Relaxed structures from a DFT study of these cases:
- Cu (Fm-3m)
- pseudomorphic Cu on Mo(100)

They can include metastable forms and reference structures, such as a clean host or a free molecule. Learned potentials proposed many of the starting structures, and made any amorphous part.

Whole layers (CuMo10, net moment 1.2 μB), relaxed in r2SCAN+rVV10 with the first 2 atoms held:
11
Lattice="3.1433 0 0 0 3.1433 0 0 0 36.1" pbc="T T F"
Mo 0 0 2
Mo 1.572 1.572 3.572
Mo 0 0 5.128
Mo 1.572 1.572 6.701
Mo 0.001 0.001 8.282
Mo 1.572 1.572 9.838
Mo 0.001 0.001 11.427
Mo 1.573 1.573 12.987
Mo 0.001 0.001 14.574
Mo 1.573 1.573 16.035
Cu 0.001 0.001 17.415

Whole layers (CuMo10), relaxed in PBEsol with the first 2 atoms held:
11
Lattice="3.1296 0 0 0 3.1296 0 0 0 35.9426" pbc="T T F"
Mo 0 0 1.991
Mo 1.565 1.565 3.556
Mo 0 0 5.101
Mo 1.565 1.565 6.67
Mo 0 0 8.239
Mo 1.565 1.565 9.79
Mo 0.001 0.001 11.369
Mo 1.565 1.565 12.928
Mo 0.001 0.001 14.502
Mo 1.566 1.566 15.96
Cu 0.001 0.001 17.341

Whole layers (CuMo10), relaxed in rev-vdW-DF2 with the first 2 atoms held:
11
Lattice="3.1486 0 0 0 3.1486 0 0 0 36.161" pbc="T T F"
Mo 0 0 2.003
Mo 1.574 1.574 3.578
Mo 0 0 5.136
Mo 1.574 1.574 6.711
Mo 0 0 8.294
Mo 1.574 1.574 9.85
Mo 3.148 3.148 11.444
Mo 1.574 1.574 13.006
Mo 3.148 3.148 14.594
Mo 1.574 1.574 16.057
Cu 3.148 3.148 17.485

Whole layers (CuMo10), relaxed in RPBE with the first 2 atoms held:
11
Lattice="3.1749 0 0 0 3.1749 0 0 0 36.4628" pbc="T T F"
Mo 0 0 2.02
Mo 1.587 1.587 3.608
Mo 0 0 5.18
Mo 1.587 1.587 6.767
Mo 0 0 8.363
Mo 1.587 1.587 9.932
Mo 0 0 11.539
Mo 1.587 1.587 13.112
Mo 0 0 14.716
Mo 1.588 1.588 16.187
Cu 0 0 17.657

Whole layers (Cu2Mo10, net moment 1 μB), relaxed in r2SCAN+rVV10 with the first 2 atoms held:
12
Lattice="3.1433 0 0 0 3.1433 0 0 0 36.1" pbc="T T F"
Mo 0 0 2
Mo 1.572 1.572 3.572
Mo 0 0 5.133
Mo 1.571 1.571 6.7
Mo 3.142 3.142 8.284
Mo 1.57 1.57 9.84
Mo 3.142 3.142 11.432
Mo 1.569 1.569 12.989
Mo 3.141 3.141 14.58
Mo 1.569 1.569 16.05
Cu 3.141 3.141 17.523
Cu 1.569 1.569 18.59

Whole layers (Cu2Mo10), relaxed in PBEsol with the first 2 atoms held:
12
Lattice="3.1296 0 0 0 3.1296 0 0 0 35.9426" pbc="T T F"
Mo 0 0 1.991
Mo 1.565 1.565 3.556
Mo 0 0 5.105
Mo 1.565 1.565 6.668
Mo 0 0 8.242
Mo 1.565 1.565 9.789
Mo 0 0 11.375
Mo 1.565 1.565 12.929
Mo 0 0 14.507
Mo 1.565 1.565 15.974
Cu 0 0 17.444
Cu 1.564 1.564 18.512

Whole layers (Cu2Mo10), relaxed in rev-vdW-DF2 with the first 2 atoms held:
12
Lattice="3.1486 0 0 0 3.1486 0 0 0 36.161" pbc="T T F"
Mo 0 0 2.003
Mo 1.574 1.574 3.578
Mo 0 0 5.141
Mo 1.574 1.574 6.709
Mo 0 0 8.295
Mo 1.574 1.574 9.848
Mo 0 0 11.449
Mo 1.574 1.574 13.006
Mo 0 0 14.599
Mo 1.574 1.574 16.069
Cu 0 0 17.561
Cu 1.574 1.574 18.657

Whole layers (Cu2Mo10), relaxed in RPBE with the first 2 atoms held:
12
Lattice="3.1749 0 0 0 3.1749 0 0 0 36.4628" pbc="T T F"
Mo 0 0 2.02
Mo 1.587 1.587 3.608
Mo 0 0 5.185
Mo 1.588 1.588 6.765
Mo 0 0 8.365
Mo 1.588 1.588 9.932
Mo 0.001 0.001 11.544
Mo 1.588 1.588 13.114
Mo 0.001 0.001 14.723
Mo 1.588 1.588 16.203
Cu 0.001 0.001 17.714
Cu 1.588 1.588 18.846

Whole layers (Cu3Mo10, net moment 1 μB), relaxed in r2SCAN+rVV10 with the first 2 atoms held:
13
Lattice="3.1433 0 0 0 3.1433 0 0 0 36.1" pbc="T T F"
Mo 0 0 2
Mo 1.572 1.572 3.572
Mo 3.143 3.143 5.131
Mo 1.571 1.571 6.7
Mo 3.142 3.142 8.286
Mo 1.57 1.57 9.839
Mo 3.142 3.142 11.434
Mo 1.57 1.57 12.985
Mo 3.141 3.141 14.585
Mo 1.57 1.57 16.033
Cu 3.141 3.141 17.481
Cu 1.569 1.569 18.759
Cu 3.141 3.141 19.872

Whole layers (Cu3Mo10), relaxed in PBEsol with the first 2 atoms held:
13
Lattice="3.1296 0 0 0 3.1296 0 0 0 35.9426" pbc="T T F"
Mo 0 0 1.991
Mo 1.565 1.565 3.556
Mo 0 0 5.104
Mo 1.564 1.564 6.668
Mo 3.129 3.129 8.243
Mo 1.564 1.564 9.79
Mo 3.129 3.129 11.376
Mo 1.564 1.564 12.927
Mo 3.129 3.129 14.513
Mo 1.564 1.564 15.959
Cu 3.129 3.129 17.404
Cu 1.564 1.564 18.679
Cu 3.129 3.129 19.802

Whole layers (Cu3Mo10), relaxed in rev-vdW-DF2 with the first 2 atoms held:
13
Lattice="3.1486 0 0 0 3.1486 0 0 0 36.161" pbc="T T F"
Mo 0 0 2.003
Mo 1.574 1.574 3.578
Mo 0 0 5.139
Mo 1.575 1.575 6.709
Mo 0 0 8.297
Mo 1.575 1.575 9.85
Mo 0 0 11.449
Mo 1.575 1.575 13.005
Mo 0 0 14.605
Mo 1.574 1.574 16.056
Cu 0 0 17.528
Cu 1.574 1.574 18.817
Cu 0 0 19.974

Whole layers (Cu3Mo10), relaxed in RPBE with the first 2 atoms held:
13
Lattice="3.1749 0 0 0 3.1749 0 0 0 36.4628" pbc="T T F"
Mo 0 0 2.02
Mo 1.587 1.587 3.608
Mo 0 0 5.183
Mo 1.587 1.587 6.766
Mo 0 0 8.366
Mo 1.587 1.587 9.933
Mo 0 0 11.545
Mo 1.587 1.587 13.111
Mo 0 0 14.727
Mo 1.588 1.588 16.187
Cu 0 0 17.695
Cu 1.587 1.587 19.01
Cu 0 0 20.21

Whole layers (CuMo10, net moment 1.6 μB), relaxed in r2SCAN+rVV10 with the first 2 atoms held:
11
Lattice="3.1433 0 0 0 3.1433 0 0 0 36.1" pbc="T T F"
Mo 0 0 2
Mo 1.572 1.572 3.572
Mo 0 0 5.122
Mo 1.571 1.571 6.707
Mo 3.143 3.143 8.277
Mo 1.571 1.571 9.851
Mo 3.142 3.142 11.412
Mo 1.571 1.571 12.994
Mo 3.142 3.142 14.56
Cu 1.57 1.57 15.862
Mo 3.142 3.142 17.058

Whole layers (CuMo10), relaxed in PBEsol with the first 2 atoms held:
11
Lattice="3.1296 0 0 0 3.1296 0 0 0 35.9426" pbc="T T F"
Mo 0 0 1.991
Mo 1.565 1.565 3.556
Mo 0 0 5.099
Mo 1.565 1.565 6.673
Mo 0 0 8.237
Mo 1.565 1.565 9.803
Mo 0 0 11.36
Mo 1.565 1.565 12.928
Mo 0 0 14.495
Cu 1.565 1.565 15.798
Mo 0 0 16.99

Whole layers (CuMo10), relaxed in rev-vdW-DF2 with the first 2 atoms held:
11
Lattice="3.1486 0 0 0 3.1486 0 0 0 36.161" pbc="T T F"
Mo 0 0 2.003
Mo 1.574 1.574 3.578
Mo 0 0 5.132
Mo 1.574 1.574 6.716
Mo 0 0 8.289
Mo 1.574 1.574 9.864
Mo 0 0 11.43
Mo 1.575 1.575 13.009
Mo 0 0 14.582
Cu 1.575 1.575 15.898
Mo 0 0 17.102

Whole layers (CuMo10), relaxed in RPBE with the first 2 atoms held:
11
Lattice="3.1749 0 0 0 3.1749 0 0 0 36.4628" pbc="T T F"
Mo 0 0 2.02
Mo 1.587 1.587 3.608
Mo 0 0 5.176
Mo 1.587 1.587 6.771
Mo 0 0 8.358
Mo 1.588 1.588 9.946
Mo 0 0 11.524
Mo 1.588 1.588 13.118
Mo 0 0 14.706
Cu 1.588 1.588 16.037
Mo 0 0 17.243
